Relaxed structures: Pm-3m TiIr3(110) on Fm-3m NbC(100)

3 cells of TiIr3(110) on 6 of NbC(100), with [1-11] along [011]; the film is strained by +0.9% and −4.9% in the plane and +1.2% along its normal. The learned potential PET-MAD placed the film on the substrate, for up to three pairs of terminations. DFT then relaxed up to 6 Å on each side of the interface, with the rest of the substrate held and the rest of the film rigid, and the same atoms of each slab alone.

The interface (36 C, 45 Ir, 36 Nb and 15 Ti atoms), relaxed in r2SCAN+rVV10:
132
Lattice="6.3287 0 0 0 9.493 0 0 0 40.32" pbc="T T F"
C 0.004 0 7.38
C 3.168 0 7.38
C 0.004 3.164 7.38
C 3.168 3.164 7.38
C 0.004 6.329 7.38
C 3.168 6.329 7.38
Nb 1.586 1.585 7.597
Nb 4.75 1.585 7.597
Nb 1.586 4.749 7.597
Nb 4.75 4.749 7.597
Nb 1.586 7.913 7.597
Nb 4.75 7.913 7.597
Nb 0.002 0 9.718
Nb 3.166 0 9.718
C 1.584 1.581 9.662
C 4.748 1.581 9.662
Nb 0.002 3.164 9.718
Nb 3.166 3.164 9.718
C 1.584 4.746 9.662
C 4.748 4.746 9.662
Nb 0.002 6.328 9.718
Nb 3.166 6.328 9.718
C 1.584 7.91 9.662
C 4.748 7.91 9.662
C 0 0 11.915
C 3.164 0 11.915
Nb 1.582 1.582 11.915
Nb 4.747 1.582 11.915
C 0 3.164 11.915
C 3.164 3.164 11.915
Nb 1.582 4.747 11.915
Nb 4.747 4.747 11.915
C 0 6.329 11.915
C 3.164 6.329 11.915
Nb 1.582 7.911 11.915
Nb 4.747 7.911 11.915
Nb 3.147 -0.001 14.149
C 1.582 1.582 14.113
C 4.746 1.583 14.148
Nb 0.015 3.166 14.149
Nb 3.173 3.174 14.147
C 1.587 4.743 14.143
C 4.749 4.748 14.144
C 1.578 7.915 14.143
C 4.744 7.908 14.143
Nb 6.321 9.482 14.147
Nb 0.004 6.329 14.17
Nb 3.161 6.328 14.17
Nb 1.582 1.583 16.327
Nb 4.747 1.582 16.312
C 3.177 0.006 16.413
C 3.16 3.165 16.354
C 6.316 3.158 16.413
Nb 1.543 4.727 16.355
Nb 4.745 4.735 16.403
C 3.173 6.32 16.388
C 6.32 6.337 16.387
Nb 1.622 7.93 16.356
Nb 4.747 7.922 16.402
C 0.004 9.492 16.354
Nb 0.065 0.003 18.504
C 1.583 1.582 18.489
Nb 3.101 3.161 18.505
Nb 3.118 6.236 18.504
Nb 0.043 6.421 18.503
Nb 3.183 0.068 18.576
Nb 6.31 3.096 18.577
C 4.75 4.754 18.635
C 4.744 7.903 18.634
C 1.587 4.737 18.687
C 1.577 7.919 18.683
C 4.747 1.581 18.991
Ir 5.4 5.112 20.527
Ir 4.106 7.534 20.526
Ir 1.582 4.064 20.662
Ir 1.591 8.578 20.659
Ir 5.785 0.806 20.848
Ir 3.719 2.344 20.843
Ir 1.588 6.321 22.011
Ti 1.588 1.575 22.101
Ir 3.658 0.032 22.158
Ir 5.845 3.117 22.158
Ti 3.636 4.737 22.23
Ti 5.868 7.907 22.231
Ir 5.811 5.533 23.414
Ir 3.694 7.109 23.413
Ir 5.807 0.763 23.524
Ir 3.697 2.386 23.522
Ir 1.574 3.938 23.48
Ir 1.602 8.704 23.481
Ti 1.588 6.321 24.818
Ir 1.588 1.575 24.862
Ti 5.806 3.162 24.866
Ir 3.704 4.751 24.859
Ir 5.801 7.891 24.86
Ti 3.699 9.481 24.866
Ir 5.808 0.782 26.235
Ir 3.698 2.366 26.234
Ir 1.588 3.947 26.235
Ir 5.807 5.53 26.234
Ir 3.698 7.111 26.235
Ir 1.588 8.695 26.234
Ti 1.588 1.574 27.608
Ir 5.808 3.158 27.608
Ti 3.698 4.739 27.608
Ir 1.589 6.322 27.608
Ti 5.807 7.903 27.608
Ir 3.698 9.486 27.608
Ir 5.813 0.783 28.975
Ir 3.693 2.364 28.974
Ir 1.594 3.948 28.975
Ir 5.803 5.528 28.974
Ir 3.703 7.112 28.975
Ir 1.584 8.693 28.974
Ti 5.807 3.158 30.334
Ti 1.588 6.323 30.334
Ti 3.697 9.487 30.334
Ir 1.589 1.574 30.37
Ir 3.699 4.738 30.37
Ir 5.809 7.902 30.37
Ir 5.795 0.776 31.753
Ir 3.711 2.369 31.755
Ir 1.575 3.94 31.753
Ir 5.82 5.533 31.755
Ir 3.685 7.105 31.753
Ir 1.601 8.698 31.755
Ti 1.586 1.576 32.928
Ti 3.696 4.741 32.928
Ti 5.805 7.905 32.928
Ir 5.807 3.156 33.001
Ir 1.588 6.32 33.001
Ir 3.697 9.485 33.001

The strained slab of Pm-3m TiIr3(110) alone (45 Ir and 15 Ti atoms), relaxed in r2SCAN+rVV10:
60
Lattice="6.3287 0 0 0 9.493 0 0 0 25.6" pbc="T T F"
Ir 5.872 0.788 6.723
Ir 3.647 2.355 6.724
Ir 1.652 3.952 6.723
Ir 5.756 5.519 6.724
Ir 3.762 7.117 6.723
Ir 1.537 8.683 6.723
Ir 5.813 3.155 7.944
Ir 1.594 6.319 7.944
Ir 3.704 9.483 7.944
Ti 1.594 1.573 8.017
Ti 3.703 4.737 8.017
Ti 5.813 7.902 8.017
Ir 5.801 0.766 9.363
Ir 3.716 2.378 9.364
Ir 1.582 3.931 9.364
Ir 5.826 5.542 9.364
Ir 3.692 7.095 9.363
Ir 1.607 8.707 9.364
Ir 1.594 1.572 10.735
Ti 5.814 3.154 10.747
Ir 3.704 4.737 10.735
Ti 1.595 6.319 10.747
Ir 5.813 7.901 10.735
Ti 3.704 9.483 10.747
Ir 5.813 0.78 12.106
Ir 3.703 2.364 12.105
Ir 1.594 3.945 12.106
Ir 5.813 5.528 12.105
Ir 3.704 7.109 12.106
Ir 1.594 8.693 12.105
Ti 1.594 1.572 13.479
Ir 5.814 3.155 13.479
Ti 3.704 4.737 13.479
Ir 1.594 6.32 13.479
Ti 5.813 7.901 13.479
Ir 3.704 9.484 13.479
Ir 5.819 0.781 14.845
Ir 3.699 2.362 14.844
Ir 1.599 3.946 14.845
Ir 5.808 5.526 14.844
Ir 3.709 7.11 14.845
Ir 1.589 8.69 14.844
Ir 1.595 1.571 16.241
Ti 5.813 3.156 16.204
Ir 3.705 4.736 16.241
Ti 1.594 6.321 16.204
Ir 5.814 7.9 16.241
Ti 3.703 9.485 16.204
Ir 5.8 0.774 17.623
Ir 3.717 2.367 17.625
Ir 1.581 3.938 17.623
Ir 5.826 5.531 17.625
Ir 3.691 7.103 17.623
Ir 1.607 8.695 17.625
Ti 1.592 1.574 18.799
Ti 3.701 4.739 18.799
Ti 5.811 7.903 18.799
Ir 5.813 3.154 18.871
Ir 1.593 6.318 18.871
Ir 3.703 9.483 18.871

The interface (36 C, 45 Ir, 36 Nb and 15 Ti atoms), relaxed in r2SCAN+rVV10:
132
Lattice="6.3287 0 0 0 9.493 0 0 0 40.32" pbc="T T F"
C 0.004 0 7.283
C 3.168 0 7.283
C 0.004 3.164 7.283
C 3.168 3.164 7.283
C 0.004 6.329 7.283
C 3.168 6.329 7.283
Nb 1.586 1.585 7.5
Nb 4.75 1.585 7.5
Nb 1.586 4.749 7.5
Nb 4.75 4.749 7.5
Nb 1.586 7.913 7.5
Nb 4.75 7.913 7.5
Nb 0.002 0 9.621
Nb 3.166 0 9.621
C 1.584 1.581 9.565
C 4.748 1.581 9.565
Nb 0.002 3.164 9.621
Nb 3.166 3.164 9.621
C 1.584 4.746 9.565
C 4.748 4.746 9.565
Nb 0.002 6.328 9.621
Nb 3.166 6.328 9.621
C 1.584 7.91 9.565
C 4.748 7.91 9.565
C 0 0 11.818
C 3.164 0 11.818
Nb 1.582 1.582 11.818
Nb 4.747 1.582 11.818
C 0 3.164 11.818
C 3.164 3.164 11.818
Nb 1.582 4.747 11.818
Nb 4.747 4.747 11.818
C 0 6.329 11.818
C 3.164 6.329 11.818
Nb 1.582 7.911 11.818
Nb 4.747 7.911 11.818
C 1.591 1.582 14.024
C 4.748 1.585 14.047
C 4.746 4.752 14.039
C 1.585 7.908 14.034
C 4.749 7.906 14.027
Nb 0.017 9.482 14.041
Nb 3.168 0.002 14.062
Nb 3.167 3.174 14.07
Nb 6.326 3.17 14.054
C 1.585 4.746 14.056
Nb 3.159 6.33 14.067
Nb 6.324 6.323 14.052
C 0.008 0.007 16.25
Nb 1.535 1.608 16.233
Nb 4.76 1.591 16.23
C 3.174 0.006 16.271
C 3.164 3.165 16.263
C 6.322 3.163 16.333
Nb 1.548 4.727 16.282
Nb 4.785 4.735 16.281
C 0.009 6.324 16.296
C 3.179 6.316 16.308
Nb 1.607 7.919 16.255
Nb 4.778 7.902 16.277
Nb 3.171 3.148 18.335
Nb 0.07 0.005 18.387
Nb 3.148 0.086 18.363
Nb 0.05 6.353 18.405
C 4.757 7.899 18.386
C 1.61 1.572 18.481
Nb 6.272 3.114 18.536
Nb 3.163 6.269 18.451
C 1.613 4.7 18.593
C 4.778 4.777 18.637
C 1.566 7.944 18.618
C 4.725 1.58 18.913
Ir 4.339 7.853 20.276
Ir 1.619 4.141 20.53
Ir 5.753 0.756 20.776
Ti 1.718 8.384 20.829
Ti 5.38 5.459 20.86
Ti 3.637 2.285 20.969
Ir 5.864 3.155 22.022
Ir 1.508 1.461 22.138
Ir 1.573 6.203 22.101
Ir 3.559 4.595 22.225
Ir 3.709 9.455 22.206
Ir 5.829 7.861 22.265
Ir 3.705 2.303 23.532
Ir 5.784 5.467 23.499
Ir 1.611 8.62 23.528
Ti 3.677 7.033 23.555
Ti 5.809 0.716 23.653
Ti 1.54 3.812 23.665
Ir 1.59 1.51 24.925
Ir 5.795 3.083 24.925
Ir 3.704 4.681 24.936
Ir 1.575 6.235 24.911
Ir 5.808 7.842 24.935
Ir 3.699 9.412 24.933
Ir 5.804 0.706 26.305
Ti 3.694 2.287 26.305
Ir 1.585 3.871 26.305
Ti 5.803 5.452 26.305
Ir 3.694 7.035 26.305
Ti 1.584 8.616 26.305
Ir 1.584 1.497 27.679
Ir 5.804 3.078 27.68
Ir 3.694 4.661 27.679
Ir 1.585 6.242 27.68
Ir 5.803 7.826 27.679
Ir 3.694 9.406 27.68
Ti 5.802 0.707 29.042
Ir 3.695 2.288 29.037
Ti 1.583 3.871 29.042
Ir 5.804 5.452 29.037
Ti 3.692 7.036 29.042
Ir 1.585 8.617 29.037
Ir 1.579 1.484 30.409
Ir 5.81 3.09 30.41
Ir 3.688 4.648 30.409
Ir 1.591 6.254 30.41
Ir 5.798 7.812 30.409
Ir 3.7 9.418 30.41
Ir 5.804 0.706 31.817
Ti 3.694 2.292 31.761
Ir 1.585 3.871 31.817
Ti 5.803 5.457 31.761
Ir 3.695 7.035 31.817
Ti 1.584 8.621 31.761
Ir 1.63 1.5 33.054
Ir 5.763 3.071 33.053
Ir 3.74 4.665 33.054
Ir 1.544 6.236 33.053
Ir 5.85 7.829 33.054
Ir 3.654 9.4 33.053

The strained slab of Pm-3m TiIr3(110) alone (45 Ir and 15 Ti atoms), relaxed in r2SCAN+rVV10:
60
Lattice="6.3287 0 0 0 9.493 0 0 0 25.6" pbc="T T F"
Ir 5.883 0.696 6.737
Ir 1.664 3.86 6.737
Ir 3.774 7.025 6.737
Ti 3.774 2.279 6.786
Ti 5.883 5.443 6.786
Ti 1.664 8.607 6.786
Ir 1.654 1.476 7.942
Ir 5.894 3.08 7.943
Ir 3.764 4.64 7.942
Ir 1.675 6.245 7.943
Ir 5.873 7.805 7.942
Ir 3.784 9.409 7.943
Ir 3.774 2.278 9.342
Ir 5.883 5.443 9.342
Ir 1.664 8.607 9.342
Ti 5.883 0.696 9.412
Ti 1.664 3.861 9.412
Ti 3.774 7.025 9.412
Ir 1.67 1.488 10.76
Ir 5.878 3.069 10.76
Ir 3.78 4.652 10.76
Ir 1.659 6.233 10.76
Ir 5.889 7.816 10.76
Ir 3.768 9.398 10.76
Ir 5.884 0.697 12.123
Ti 3.774 2.278 12.123
Ir 1.665 3.861 12.123
Ti 5.883 5.442 12.123
Ir 3.774 7.025 12.123
Ti 1.664 8.607 12.123
Ir 1.664 1.487 13.497
Ir 5.884 3.068 13.498
Ir 3.774 4.652 13.497
Ir 1.665 6.232 13.498
Ir 5.883 7.816 13.497
Ir 3.774 9.397 13.498
Ti 5.882 0.697 14.86
Ir 3.775 2.278 14.855
Ti 1.663 3.862 14.86
Ir 5.884 5.443 14.855
Ti 3.772 7.026 14.86
Ir 1.665 8.607 14.855
Ir 1.658 1.474 16.227
Ir 5.89 3.08 16.228
Ir 3.768 4.638 16.227
Ir 1.671 6.244 16.228
Ir 5.878 7.803 16.227
Ir 3.78 9.409 16.228
Ir 5.884 0.697 17.635
Ti 3.774 2.283 17.579
Ir 1.665 3.861 17.635
Ti 5.883 5.447 17.579
Ir 3.775 7.025 17.635
Ti 1.664 8.611 17.579
Ir 1.71 1.491 18.872
Ir 5.843 3.062 18.872
Ir 3.82 4.655 18.872
Ir 1.624 6.226 18.872
Ir 5.929 7.819 18.872
Ir 3.734 9.39 18.872
